Relaxed point defects in Ca3Sb2Br6 (R-3m)

Each is one defect in a periodic cell, named by the atoms that it adds and removes. Nearby atoms may have rearranged, and its site needn't be the most stable one. Unless it was free, the lattice is the bulk crystal's, which may come from another functional.

One interstitial Br atom (Br43Ca21Sb14, charge -1), relaxed in r2SCAN+rVV10:
78
Lattice="-8.3645 -7.2438 0 2.0911 -10.8658 0 -4.1822 -2.4146 23.9764" pbc="T T T"
Ca -4.181 -14.485 0.389
Br -2.091 -8.449 1.246
Br -6.626 -15.893 1.32
Br -0.006 -12.111 1.25
Br -4.173 -11.67 1.326
Br -6.303 -8.419 1.255
Br -3.83 -5.025 1.32
Br 0.039 -4.812 1.254
Br -4.185 -14.494 3.162
Br -6.647 -13.08 4.998
Br -1.731 -13.08 5.001
Br -6.294 -6.467 4.997
Br -8.374 -9.667 5.078
Br -4.159 -9.696 5.065
Br -0.005 -9.628 5.071
Br -2.138 -6.06 5.066
Ca -4.191 -14.497 5.91
Ca -6.286 -10.853 6.663
Ca -2.075 -10.862 6.673
Ca -8.396 -7.266 6.669
Ca -4.197 -7.283 6.661
Ca -0.035 -7.237 6.671
Ca -2.081 -3.642 6.664
Br -6.132 -15.606 8.01
Br -4.186 -12.264 8.006
Br -4.353 -4.759 8.005
Br -8.387 -12.071 8.295
Br 0.005 -12.082 8.298
Br -6.29 -8.477 8.292
Br -2.106 -8.458 8.281
Sb -8.339 -16.888 11.255
Sb -6.262 -13.278 11.259
Sb -2.113 -13.289 11.267
Sb -8.373 -9.658 11.311
Sb -4.194 -9.684 11.266
Sb -6.282 -6.019 11.265
Sb -2.128 -6.015 11.272
Sb -8.357 -14.474 12.832
Sb -2.057 -10.862 12.837
Sb -4.181 -7.261 12.845
Sb -4.176 -14.49 12.875
Sb -6.253 -10.886 12.873
Sb -8.343 -7.232 12.869
Sb -2.098 -3.622 12.876
Br -6.268 -15.706 16.025
Br -8.366 -12.065 16.016
Br -4.166 -12.077 16.01
Br -10.459 -8.438 16.027
Br -6.262 -8.441 16.015
Br -2.066 -8.437 16.023
Br -4.176 -4.831 16.038
Ca -8.358 -16.897 17.619
Ca -10.439 -13.27 17.612
Ca -6.273 -13.283 17.576
Ca -2.094 -13.275 17.608
Ca -4.163 -9.658 17.576
Ca -8.359 -9.643 17.584
Ca -6.267 -6.044 17.61
Br -6.264 -10.863 19.107
Br -8.349 -14.484 19.165
Br -4.202 -14.495 19.153
Br -2.087 -10.857 19.163
Br -10.447 -10.834 19.154
Br -4.154 -7.258 19.152
Br -8.364 -7.243 19.166
Br -4.201 -12.075 22.023
Br -8.359 -12.049 22.026
Br -6.257 -8.463 22.023
Br -4.175 -4.828 22.033
Br -10.296 -15.771 22.288
Br -6.422 -15.788 22.283
Br -10.462 -8.269 22.288
Ca -6.256 -13.267 23.633
Ca -2.118 -13.29 23.629
Ca -10.449 -13.248 23.639
Ca -8.361 -9.674 23.636
Ca -4.2 -9.646 23.636
Ca -6.246 -6.049 23.627

Ca in place of one Sb atom (Br42Ca22Sb13, charge +1), loosely relaxed in r2SCAN+rVV10:
77
Lattice="-8.3645 -7.2438 0 2.0911 -10.8658 0 -4.1822 -2.4146 23.9764" pbc="T T T"
Ca -4.183 -14.487 0.009
Ca -2.093 -10.861 -0.001
Ca -4.183 -7.238 0.005
Ca -2.091 -3.622 0.002
Br -6.278 -15.699 1.576
Br -4.186 -12.067 1.576
Br -0.003 -12.072 1.576
Br -6.278 -8.453 1.572
Br -2.089 -8.448 1.577
Br -4.181 -4.826 1.585
Br 0.006 -4.829 1.57
Br -6.277 -13.302 4.737
Br -8.383 -9.659 4.736
Br -4.158 -9.672 4.729
Br -6.288 -6.036 4.739
Br -2.073 -6.026 4.74
Br -2.101 -13.271 4.765
Br -0.012 -9.66 4.764
Ca -4.19 -14.496 6.334
Ca -6.27 -10.873 6.28
Ca -8.374 -7.252 6.329
Ca -4.174 -7.244 6.29
Ca 0.002 -7.241 6.344
Ca -2.101 -3.623 6.334
Ca -2.094 -10.861 6.365
Br -6.276 -15.711 7.949
Br -4.207 -12.078 7.941
Br -8.346 -12.047 7.936
Br -6.253 -8.471 7.885
Br -2.098 -8.422 7.939
Br -4.198 -4.852 7.935
Br -0.005 -12.09 7.954
Sb -4.07 -9.652 11.115
Sb -6.291 -13.398 11.157
Sb -8.189 -9.281 11.185
Sb -1.977 -5.86 11.178
Sb -2.139 -13.405 11.266
Sb -6.378 -6.411 11.259
Sb -8.336 -17.099 11.416
Sb -6.216 -10.803 12.644
Sb -4.055 -7.225 12.747
Sb -4.312 -14.745 12.816
Sb -8.369 -14.499 12.786
Sb -1.932 -3.408 12.818
Sb -2.193 -10.971 12.852
Ca -8.562 -7.078 13.861
Br -4.238 -12.126 15.942
Br -6.453 -8.353 15.932
Br -4.221 -4.869 16.038
Br -6.345 -15.812 16.074
Br -8.397 -12.006 16.062
Br -1.979 -8.457 16.074
Br -10.383 -8.319 16.064
Ca -4.184 -9.669 17.452
Ca -10.468 -13.269 17.644
Ca -2.152 -13.294 17.559
Ca -6.306 -13.234 17.599
Ca -6.261 -6.032 17.743
Ca -8.389 -9.665 17.759
Ca -8.417 -16.874 17.902
Br -4.232 -14.446 19.182
Br -2.226 -10.922 19.179
Br -10.552 -10.834 19.201
Br -6.204 -10.822 19.155
Br -4.179 -7.344 19.159
Br -8.346 -14.382 19.261
Br -8.342 -7.249 19.308
Br -10.448 -15.7 22.355
Br -6.275 -15.694 22.37
Br -8.362 -12.058 22.359
Br -4.187 -12.075 22.361
Br -6.272 -8.451 22.366
Br -10.458 -8.445 22.365
Br -4.189 -4.834 22.352
Ca -10.455 -13.279 23.962
Ca -2.096 -13.283 23.969
Ca -4.181 -9.66 23.969

Ca in place of one Br atom (Br41Ca22Sb14, charge +1), relaxed in r2SCAN+rVV10:
77
Lattice="-8.3645 -7.2438 0 2.0911 -10.8658 0 -4.1822 -2.4146 23.9764" pbc="T T T"
Br -6.278 -15.695 1.579
Br -4.191 -12.077 1.565
Br 0.002 -12.078 1.574
Br -6.268 -8.459 1.566
Br -2.095 -8.466 1.572
Br -4.183 -4.834 1.57
Br -0.002 -4.827 1.568
Br -2.135 -13.225 4.601
Br -6.351 -6.107 4.64
Br -2.052 -6.144 4.61
Br -6.334 -13.265 4.736
Br -8.298 -9.66 4.705
Br -4.221 -9.731 4.736
Br -0.011 -9.689 4.764
Ca -2.138 -3.674 6.032
Ca -4.168 -14.54 6.125
Ca -4.203 -7.231 6.152
Ca -2.115 -10.891 6.303
Ca -8.383 -7.286 6.323
Ca -0.017 -7.271 6.323
Ca -6.291 -10.895 6.372
Br -6.217 -15.701 7.881
Br -4.161 -12.197 7.899
Br -0.051 -12.23 7.852
Br -8.511 -12.061 7.875
Br -6.231 -8.42 7.909
Br -2.17 -8.436 7.89
Ca -4.096 -4.752 9.28
Sb -8.354 -16.88 11.114
Sb -6.226 -13.242 11.16
Sb -8.366 -9.673 11.208
Sb -4.202 -9.612 11.198
Sb -6.283 -6.017 11.307
Sb -2.055 -13.217 11.366
Sb -2.058 -6.033 11.38
Sb -8.214 -14.532 12.79
Sb -6.243 -10.859 12.808
Sb -2.055 -10.726 12.809
Sb -8.425 -7.258 12.798
Sb -4.188 -14.442 12.862
Sb -4.185 -7.265 12.89
Sb -2.02 -3.584 12.915
Br -6.261 -15.699 16.038
Br -8.355 -12.075 16.026
Br -4.167 -12.068 16.023
Br -10.452 -8.442 16.038
Br -6.275 -8.443 16.025
Br -2.073 -8.437 16.031
Br -4.177 -4.824 16.032
Ca -6.263 -13.277 17.643
Ca -8.359 -9.658 17.648
Ca -4.177 -9.652 17.637
Ca -8.356 -16.896 17.66
Ca -10.447 -13.273 17.653
Ca -2.087 -13.276 17.655
Ca -6.267 -6.036 17.656
Br -8.353 -14.479 19.217
Br -4.178 -14.484 19.216
Br -10.45 -10.861 19.217
Br -6.263 -10.863 19.208
Br -2.092 -10.858 19.214
Br -8.358 -7.246 19.219
Br -4.174 -7.244 19.213
Br -10.46 -15.701 22.362
Br -6.276 -15.7 22.361
Br -8.362 -12.077 22.359
Br -4.181 -12.076 22.367
Br -10.456 -8.453 22.364
Br -6.272 -8.455 22.363
Br -4.184 -4.827 22.36
Ca -10.457 -13.283 23.945
Ca -6.274 -6.038 23.948
Ca -8.368 -16.905 23.952
Ca -6.275 -13.289 23.952
Ca -8.363 -9.665 23.95
Ca -4.186 -9.662 23.958
Ca -4.181 -2.416 23.958

Ca in place of one Br atom (Br41Ca22Sb14, charge +3), loosely relaxed in r2SCAN+rVV10:
77
Lattice="-8.3645 -7.2438 0 2.0911 -10.8658 0 -4.1822 -2.4146 23.9764" pbc="T T T"
Br -0.056 -12.327 1.444
Br -0.222 -4.856 1.439
Br -4.113 -4.817 1.433
Br -6.317 -15.79 1.58
Br -4.24 -12.207 1.585
Br -2.153 -8.576 1.588
Br -6.303 -8.526 1.59
Ca -2.149 -3.708 3.313
Br -6.728 -13.253 4.587
Br -4.354 -10.014 4.653
Br -0.218 -9.773 4.742
Br -8.41 -9.62 4.688
Br -2.317 -6.194 4.712
Br -6.412 -6.089 4.669
Br -2.117 -13.49 4.968
Ca -4.593 -14.439 5.951
Ca -4.402 -7.578 6.017
Ca -0.249 -7.356 6.332
Ca -8.539 -7.266 6.312
Ca -6.511 -10.963 6.357
Ca -2.25 -10.989 6.396
Br -6.37 -15.676 7.816
Br -4.383 -12.286 7.838
Br -6.414 -8.492 7.854
Br -2.409 -8.477 7.864
Br -8.525 -12.218 7.967
Br -0.11 -11.911 8.087
Ca -1.935 -3.453 9.554
Sb -8.318 -16.784 11.27
Sb -6.201 -13.201 11.347
Sb -4.152 -9.59 11.33
Sb -6.194 -5.941 11.301
Sb -2.085 -5.952 11.541
Sb -2.062 -13.215 11.56
Sb -8.265 -9.592 11.628
Sb -8.25 -14.437 12.95
Sb -1.998 -10.699 12.942
Sb -8.304 -7.05 12.927
Sb -4.166 -14.476 13.006
Sb -6.103 -10.857 13.034
Sb -4.196 -7.213 12.987
Sb -2.034 -3.554 13.18
Br -6.196 -15.64 16.097
Br -8.267 -12.019 16.093
Br -4.068 -12.026 16.09
Br -10.355 -8.38 16.101
Br -6.191 -8.405 16.084
Br -1.996 -8.389 16.093
Br -4.09 -4.767 16.095
Ca -8.281 -16.843 17.72
Ca -10.367 -13.224 17.706
Ca -6.175 -13.232 17.698
Ca -1.99 -13.222 17.72
Ca -8.268 -9.608 17.711
Ca -4.086 -9.607 17.694
Ca -6.185 -5.987 17.681
Br -4.091 -14.451 19.273
Br -8.283 -14.424 19.27
Br -10.357 -10.812 19.281
Br -6.172 -10.832 19.263
Br -2.006 -10.81 19.297
Br -8.265 -7.19 19.277
Br -4.107 -7.195 19.268
Br -6.457 -15.709 22.262
Br -8.426 -12.173 22.336
Br -6.313 -8.703 22.28
Br -4.083 -4.839 22.284
Br -10.603 -15.742 22.396
Br -4.224 -12.255 22.396
Br -10.432 -8.51 22.377
Ca -6.324 -6.128 23.39
Ca -8.491 -16.953 23.874
Ca -6.388 -13.367 23.917
Ca -4.251 -9.85 23.927
Ca -8.395 -9.808 23.919
Ca -12.514 -9.721 23.917
Ca -10.466 -13.337 23.951

Ca in place of one Br atom (Br41Ca22Sb14, charge -1), loosely relaxed in r2SCAN+rVV10:
77
Lattice="-8.3645 -7.2438 0 2.0911 -10.8658 0 -4.1822 -2.4146 23.9764" pbc="T T T"
Br -6.272 -15.702 1.545
Br -4.183 -12.072 1.544
Br 0.01 -12.075 1.545
Br -6.274 -8.468 1.539
Br -2.087 -8.46 1.55
Br 0.013 -4.833 1.542
Br -4.176 -4.834 1.552
Br -2.049 -13.181 4.574
Br 0.032 -9.583 4.631
Br -6.283 -6.06 4.569
Br -2.026 -6.016 4.628
Br -6.231 -13.234 4.673
Br -8.384 -9.685 4.688
Br -4.194 -9.556 4.689
Ca -4.049 -14.516 6.168
Ca -2.077 -10.789 6.209
Ca -8.348 -7.237 6.207
Ca -6.252 -10.825 6.28
Ca 0.047 -7.195 6.273
Ca -4.163 -7.057 6.29
Ca -2.211 -3.643 6.307
Br -6.185 -15.681 7.785
Br -4.115 -12.075 7.785
Br -8.372 -12.024 7.834
Br 0.002 -11.998 7.753
Br -6.253 -8.386 7.84
Br -2.069 -8.39 7.812
Ca -4.439 -4.732 9.629
Sb -6.211 -13.151 10.86
Sb -4.157 -9.57 11.076
Sb -1.61 -13.045 11.192
Sb -8.617 -9.77 11.171
Sb -8.319 -16.831 11.276
Sb -2.146 -6.115 11.283
Sb -6.559 -6.161 11.446
Sb -6.196 -10.872 12.545
Sb -2.11 -10.734 12.778
Sb -4.229 -7.265 12.79
Sb -7.685 -14.519 12.866
Sb -4.712 -14.526 12.861
Sb -8.595 -7.488 12.876
Sb -2.108 -3.774 12.929
Br -8.342 -12.105 16.091
Br -4.191 -12.133 16.09
Br -10.481 -8.471 16.132
Br -6.29 -8.463 16.101
Br -2.041 -8.488 16.091
Br -4.24 -4.876 16.113
Br -6.277 -15.802 16.222
Ca -10.456 -13.307 17.624
Ca -4.18 -9.697 17.605
Ca -6.274 -13.324 17.674
Ca -2.113 -13.323 17.672
Ca -8.37 -9.698 17.657
Ca -8.382 -16.95 17.754
Ca -6.272 -6.099 17.754
Br -6.26 -10.888 19.243
Br -8.385 -14.492 19.279
Br -4.189 -14.515 19.298
Br -10.464 -10.914 19.251
Br -2.144 -10.908 19.278
Br -8.374 -7.326 19.319
Br -4.14 -7.311 19.259
Br -10.447 -15.712 22.359
Br -6.27 -15.704 22.367
Br -8.354 -12.074 22.357
Br -4.182 -12.079 22.363
Br -10.451 -8.458 22.366
Br -6.268 -8.458 22.367
Br -4.183 -4.839 22.354
Ca -10.45 -13.289 23.933
Ca -4.178 -2.422 23.944
Ca -8.36 -16.908 23.957
Ca -6.27 -13.287 23.951
Ca -8.361 -9.666 23.956
Ca -4.179 -9.665 23.951
Ca -6.267 -6.043 23.956

Ca in place of one Br atom (Br41Ca22Sb14, charge +2, atomic moments summing to 0.2 μB), loosely relaxed in r2SCAN+rVV10:
77
Lattice="-8.3645 -7.2438 0 2.0911 -10.8658 0 -4.1822 -2.4146 23.9764" pbc="T T T"
Br -0.024 -12.288 1.498
Br -4.068 -4.774 1.488
Br -0.188 -4.797 1.501
Br -6.295 -15.731 1.617
Br -4.237 -12.09 1.613
Br -6.269 -8.459 1.597
Br -2.122 -8.506 1.603
Ca -2.151 -3.676 3.471
Br -8.288 -9.665 4.689
Br -0.042 -9.729 4.731
Br -6.256 -13.34 4.824
Br -2.257 -13.282 4.751
Br -2.185 -6.188 4.784
Br -4.254 -9.602 4.87
Br -6.233 -6.053 4.871
Ca -2.148 -10.865 6.343
Ca -8.413 -7.299 6.334
Ca -0.015 -7.303 6.329
Ca -6.312 -10.92 6.395
Ca -4.173 -14.552 6.507
Ca -4.229 -7.219 6.584
Br -6.335 -15.778 7.964
Br -8.388 -12.171 7.978
Br -4.182 -12.095 7.996
Br -0.073 -12.053 7.955
Br -6.396 -8.514 8.01
Br -2.078 -8.47 7.992
Ca -2.376 -3.778 9.132
Sb -8.428 -16.879 11.188
Sb -6.3 -13.283 11.223
Sb -4.239 -9.633 11.235
Sb -6.27 -6.004 11.184
Sb -8.453 -9.675 11.288
Sb -2.16 -13.272 11.405
Sb -2.169 -6.031 11.423
Sb -6.301 -10.874 12.818
Sb -8.4 -7.205 12.757
Sb -8.332 -14.513 12.85
Sb -4.262 -14.537 12.877
Sb -2.113 -10.789 12.851
Sb -4.291 -7.26 12.886
Sb -2.115 -3.595 12.998
Br -6.271 -15.703 16.054
Br -8.354 -12.069 16.059
Br -4.159 -12.069 16.062
Br -6.257 -8.455 16.063
Br -10.442 -8.439 16.072
Br -2.084 -8.446 16.07
Br -4.168 -4.815 16.066
Ca -6.261 -13.284 17.647
Ca -6.261 -6.035 17.645
Ca -8.355 -16.898 17.671
Ca -10.443 -13.27 17.667
Ca -2.077 -13.272 17.681
Ca -8.346 -9.656 17.663
Ca -4.171 -9.66 17.674
Br -8.357 -14.48 19.238
Br -4.177 -14.494 19.243
Br -6.261 -10.883 19.24
Br -8.343 -7.238 19.246
Br -4.176 -7.234 19.245
Br -10.433 -10.853 19.25
Br -2.077 -10.859 19.268
Br -6.425 -15.665 22.314
Br -6.277 -8.625 22.301
Br -4.09 -4.781 22.306
Br -10.551 -15.694 22.432
Br -4.201 -12.185 22.43
Br -8.39 -12.114 22.365
Br -10.423 -8.433 22.424
Ca -6.296 -6.072 23.489
Ca -8.364 -9.737 23.943
Ca -8.448 -16.884 23.969
Ca -10.457 -13.268 23.967
Ca -6.351 -13.311 23.969
Ca -4.217 -9.768 23.968
Ca -12.502 -9.665 23.965

Sb in place of one Ca atom (Br42Ca20Sb15, charge -1), loosely relaxed in r2SCAN+rVV10:
77
Lattice="-8.3645 -7.2438 0 2.0911 -10.8658 0 -4.1822 -2.4146 23.9764" pbc="T T T"
Ca -4.232 -14.454 0.002
Ca -6.319 -10.842 0.014
Ca -2.137 -10.835 0.006
Ca 2.044 -10.832 0.025
Br -2.202 -8.377 1.468
Br -4.208 -4.809 1.509
Br -0.056 -4.828 1.543
Br -6.326 -15.651 1.574
Br -0.047 -12.055 1.568
Br -4.228 -12.043 1.581
Br -6.294 -8.41 1.55
Br -0.582 -9.365 4.436
Br -6.064 -5.868 4.527
Br -8.423 -9.952 4.565
Br -2.147 -13.217 4.701
Br -6.357 -13.103 4.817
Br -2.335 -6.019 4.85
Br -4.412 -9.57 4.867
Sb -8.089 -7.399 5.8
Ca -0.101 -7.265 6.215
Ca -4.271 -14.414 6.254
Ca -2.132 -10.767 6.272
Ca -2.189 -3.607 6.323
Ca -6.429 -10.629 6.605
Ca -4.498 -7.258 6.589
Br -6.28 -15.939 7.628
Br 0.213 -11.95 7.65
Br -4.176 -12.08 7.907
Br -2.102 -8.417 7.949
Br -8.508 -12.111 7.953
Br -4.315 -4.704 7.966
Br -5.844 -8.729 8.676
Sb -6.175 -13.383 11.149
Sb -8.29 -17.005 11.227
Sb -1.964 -13.308 11.249
Sb -3.967 -9.804 11.243
Sb -8.303 -9.738 11.176
Sb -6.173 -6.084 11.153
Sb -2.002 -6.102 11.183
Sb -6.156 -10.959 12.728
Sb -4.075 -7.331 12.75
Sb -8.251 -14.559 12.761
Sb -4.067 -14.559 12.776
Sb -8.219 -7.32 12.757
Sb -1.973 -3.723 12.814
Sb -1.906 -10.971 12.934
Br -6.242 -15.708 16.102
Br -8.324 -12.077 16.121
Br -4.149 -12.089 16.109
Br -10.396 -8.48 16.134
Br -6.249 -8.475 16.113
Br -2.054 -8.458 16.102
Br -4.148 -4.842 16.107
Ca -8.334 -16.915 17.678
Ca -10.423 -13.29 17.68
Ca -6.241 -13.296 17.684
Ca -2.058 -13.293 17.685
Ca -8.325 -9.675 17.719
Ca -4.149 -9.669 17.673
Ca -6.244 -6.051 17.674
Br -8.338 -14.502 19.268
Br -4.153 -14.504 19.27
Br -10.434 -10.884 19.284
Br -6.226 -10.884 19.282
Br -2.066 -10.872 19.266
Br -4.154 -7.254 19.264
Br -8.336 -7.241 19.277
Br -10.544 -8.401 22.348
Br -6.299 -8.406 22.332
Br -10.492 -15.66 22.372
Br -6.322 -15.661 22.374
Br -8.418 -12.079 22.354
Br -4.218 -12.064 22.374
Br -4.207 -4.788 22.38
Ca -8.431 -9.616 23.877
Ca -4.231 -9.639 23.949
Ca -6.307 -6.002 23.952

Sb in place of one Ca atom (Br42Ca20Sb15, charge -3), loosely relaxed in r2SCAN+rVV10:
77
Lattice="-8.3645 -7.2438 0 2.0911 -10.8658 0 -4.1822 -2.4146 23.9764" pbc="T T T"
Ca -1.617 -10.92 0.077
Ca 0.305 -7.644 0.093
Br -3.959 -5.027 1.436
Br -3.9 -12.122 1.459
Br -2.07 -8.465 1.537
Br 0.187 -5.039 1.518
Br -5.941 -8.675 1.562
Sb 1.475 -10.474 1.838
Br -5.782 -15.121 1.898
Br -0.213 -12.747 1.855
Br -8.385 -9.929 4.545
Br -6.019 -5.846 4.538
Br -0.495 -9.367 4.694
Br -2.127 -5.976 4.744
Br -6.377 -13.199 4.826
Br -2.223 -13.181 4.79
Br -4.245 -9.661 4.765
Ca -8.494 -7.143 5.197
Ca -2.158 -3.545 6.236
Ca -4.268 -14.472 6.288
Ca -6.352 -10.776 6.329
Ca -4.241 -7.204 6.259
Ca -2.205 -10.813 6.424
Ca -0.094 -7.154 6.411
Br -6.352 -15.913 7.565
Br 0.145 -11.913 7.571
Br -6.521 -8.25 7.597
Br -4.315 -12.075 7.946
Br -4.23 -4.767 7.884
Br -8.46 -11.949 7.951
Br -2.22 -8.366 7.989
Sb -8.445 -9.55 11.117
Sb -4.201 -9.65 11.088
Sb -2.116 -5.986 11.09
Sb -6.298 -13.34 11.161
Sb -6.413 -5.947 11.227
Sb -8.429 -16.903 11.253
Sb -2.197 -13.217 11.276
Sb -6.32 -10.823 12.66
Sb -4.175 -7.231 12.67
Sb -2.069 -3.618 12.725
Sb -8.461 -14.409 12.774
Sb -2.226 -10.775 12.834
Sb -8.411 -7.246 12.828
Sb -4.269 -14.448 12.867
Br -6.353 -15.64 16.125
Br -10.537 -8.419 16.118
Br -6.309 -8.439 16.105
Br -4.202 -4.778 16.119
Br -8.415 -12.062 16.157
Br -4.244 -12.051 16.172
Br -2.154 -8.406 16.163
Ca -8.423 -16.876 17.73
Ca -8.428 -9.619 17.701
Ca -6.318 -6.005 17.664
Ca -6.33 -13.25 17.781
Ca -10.511 -13.245 17.769
Ca -2.142 -13.249 17.769
Ca -4.239 -9.633 17.758
Br -8.383 -7.2 19.233
Br -8.422 -14.484 19.3
Br -4.223 -14.503 19.26
Br -10.487 -10.824 19.29
Br -6.365 -10.81 19.259
Br -2.128 -10.828 19.281
Br -4.263 -7.212 19.263
Br -4.19 -12.076 22.119
Br -5.964 -15.734 22.332
Br -8.113 -12.299 22.34
Br -10.249 -8.448 22.265
Br -3.97 -5.017 22.327
Br -10.284 -15.867 22.378
Br -6.019 -8.69 22.358
Ca -8.062 -16.986 23.838
Ca -8.312 -9.819 23.793
Ca -5.983 -6.259 23.82
Ca -10.284 -13.375 23.931

Sb in place of one Ca atom (Br42Ca20Sb15, charge -2, atomic moments summing to 0.5 μB), loosely relaxed in r2SCAN+rVV10:
77
Lattice="-8.3645 -7.2438 0 2.0911 -10.8658 0 -4.1822 -2.4146 23.9764" pbc="T T T"
Ca -1.621 -10.939 0.041
Ca 0.308 -7.608 0.041
Br -3.96 -5.029 1.446
Br -3.893 -12.127 1.453
Br -2.026 -8.486 1.521
Br 0.189 -5.04 1.517
Br -5.935 -8.672 1.589
Br -5.801 -15.118 1.896
Br -0.217 -12.752 1.868
Sb 1.435 -10.46 1.871
Br -8.401 -9.925 4.586
Br -6.049 -5.827 4.579
Br -0.482 -9.38 4.737
Br -2.242 -13.17 4.817
Br -4.266 -9.654 4.805
Br -2.151 -5.978 4.77
Br -6.382 -13.193 4.858
Ca -8.49 -7.151 5.267
Ca -4.282 -14.457 6.323
Ca -4.264 -7.196 6.284
Ca -2.181 -3.541 6.252
Ca -6.373 -10.777 6.366
Ca -2.22 -10.807 6.44
Ca -0.111 -7.147 6.417
Br -6.37 -15.877 7.634
Br 0.116 -11.914 7.622
Br -6.548 -8.245 7.63
Br -4.244 -4.764 7.915
Br -4.318 -12.055 8.001
Br -8.495 -11.96 7.977
Br -2.237 -8.36 8.018
Sb -8.426 -16.857 11.134
Sb -6.364 -13.257 11.144
Sb -2.137 -13.228 11.121
Sb -6.352 -6.002 11.145
Sb -8.44 -9.602 11.154
Sb -4.288 -9.602 11.158
Sb -2.173 -5.991 11.19
Sb -4.22 -14.44 12.716
Sb -2.151 -10.819 12.726
Sb -8.422 -14.465 12.77
Sb -6.345 -10.845 12.754
Sb -8.422 -7.198 12.757
Sb -4.255 -7.202 12.776
Sb -2.145 -3.564 12.757
Br -6.316 -15.65 16.09
Br -8.408 -12.065 16.112
Br -4.213 -12.058 16.122
Br -10.514 -8.428 16.102
Br -6.308 -8.441 16.083
Br -2.138 -8.417 16.109
Br -4.197 -4.781 16.106
Ca -8.399 -16.877 17.706
Ca -10.498 -13.256 17.747
Ca -6.308 -13.256 17.745
Ca -8.414 -9.631 17.702
Ca -4.223 -9.642 17.732
Ca -6.301 -6.013 17.674
Ca -2.124 -13.253 17.77
Br -4.216 -14.499 19.244
Br -6.338 -10.829 19.235
Br -8.375 -7.208 19.221
Br -4.238 -7.228 19.244
Br -8.4 -14.483 19.267
Br -10.471 -10.844 19.276
Br -2.11 -10.82 19.256
Br -4.149 -12.092 22.127
Br -5.959 -15.748 22.324
Br -8.105 -12.296 22.346
Br -10.238 -8.461 22.273
Br -3.971 -5.02 22.33
Br -10.265 -15.853 22.37
Br -6.015 -8.7 22.356
Ca -8.058 -16.994 23.833
Ca -8.303 -9.824 23.809
Ca -5.983 -6.267 23.817
Ca -10.28 -13.368 23.935

Sb in place of one Br atom (Br41Ca21Sb15, charge -2), loosely relaxed in r2SCAN+rVV10:
77
Lattice="-8.3645 -7.2438 0 2.0911 -10.8658 0 -4.1822 -2.4146 23.9764" pbc="T T T"
Ca -4.18 -14.487 0.041
Ca -6.273 -10.866 0.035
Ca -2.093 -10.864 0.029
Ca -8.367 -7.246 0.031
Ca -4.186 -7.241 0.041
Ca 0.001 -7.244 0.03
Ca -2.093 -3.626 0.04
Br -6.273 -15.699 1.589
Br -4.18 -12.068 1.597
Br -0.006 -12.075 1.587
Br -6.281 -8.452 1.598
Br -2.091 -8.448 1.587
Br -4.183 -4.829 1.6
Br 0.002 -4.835 1.596
Br -0.015 -9.664 4.642
Br -6.204 -13.352 4.725
Br -8.477 -9.698 4.723
Br -4.174 -9.559 4.72
Br -2.114 -13.341 4.797
Br -6.238 -6.007 4.79
Br -2.149 -6.009 4.781
Ca -6.286 -10.867 6.203
Ca -2.113 -10.879 6.283
Ca -8.364 -7.246 6.275
Ca -0.023 -7.238 6.273
Ca -4.125 -14.537 6.619
Ca -4.195 -7.154 6.598
Ca -2.186 -3.672 6.603
Br -6.417 -15.74 7.899
Br -8.244 -12.109 7.87
Br 0.016 -11.952 7.886
Br -4.241 -11.937 7.884
Br -6.383 -8.555 7.874
Br -2.013 -8.535 7.892
Sb -4.199 -4.832 8.612
Sb -2.085 -13.234 10.911
Sb -6.31 -6.043 10.935
Sb -2.117 -6.037 10.893
Sb -6.335 -13.271 11.16
Sb -4.167 -9.697 11.224
Sb -8.347 -9.612 11.187
Sb -8.401 -16.917 11.284
Sb -4.102 -14.509 12.535
Sb -4.182 -7.146 12.579
Sb -2.141 -3.668 12.555
Sb -8.38 -14.466 12.792
Sb -6.279 -10.879 12.778
Sb -2.091 -10.921 12.844
Sb -8.354 -7.234 12.819
Br -6.251 -15.686 16.102
Br -8.37 -12.064 16.112
Br -4.181 -12.085 16.116
Br -10.455 -8.476 16.114
Br -6.264 -8.448 16.109
Br -2.102 -8.437 16.101
Br -4.181 -4.823 16.115
Ca -8.361 -16.901 17.616
Ca -10.457 -13.278 17.659
Ca -6.277 -13.281 17.655
Ca -2.09 -13.282 17.671
Ca -8.359 -9.655 17.661
Ca -4.177 -9.661 17.651
Ca -6.27 -6.034 17.66
Br -8.364 -14.499 19.266
Br -4.188 -14.487 19.285
Br -10.45 -10.868 19.286
Br -6.269 -10.866 19.276
Br -2.079 -10.855 19.268
Br -8.372 -7.235 19.269
Br -4.183 -7.247 19.279
Br -10.45 -15.695 22.414
Br -6.274 -15.698 22.415
Br -8.367 -12.069 22.413
Br -4.181 -12.072 22.408
Br -6.277 -8.451 22.414
Br -10.455 -8.45 22.415
Br -4.184 -4.833 22.414
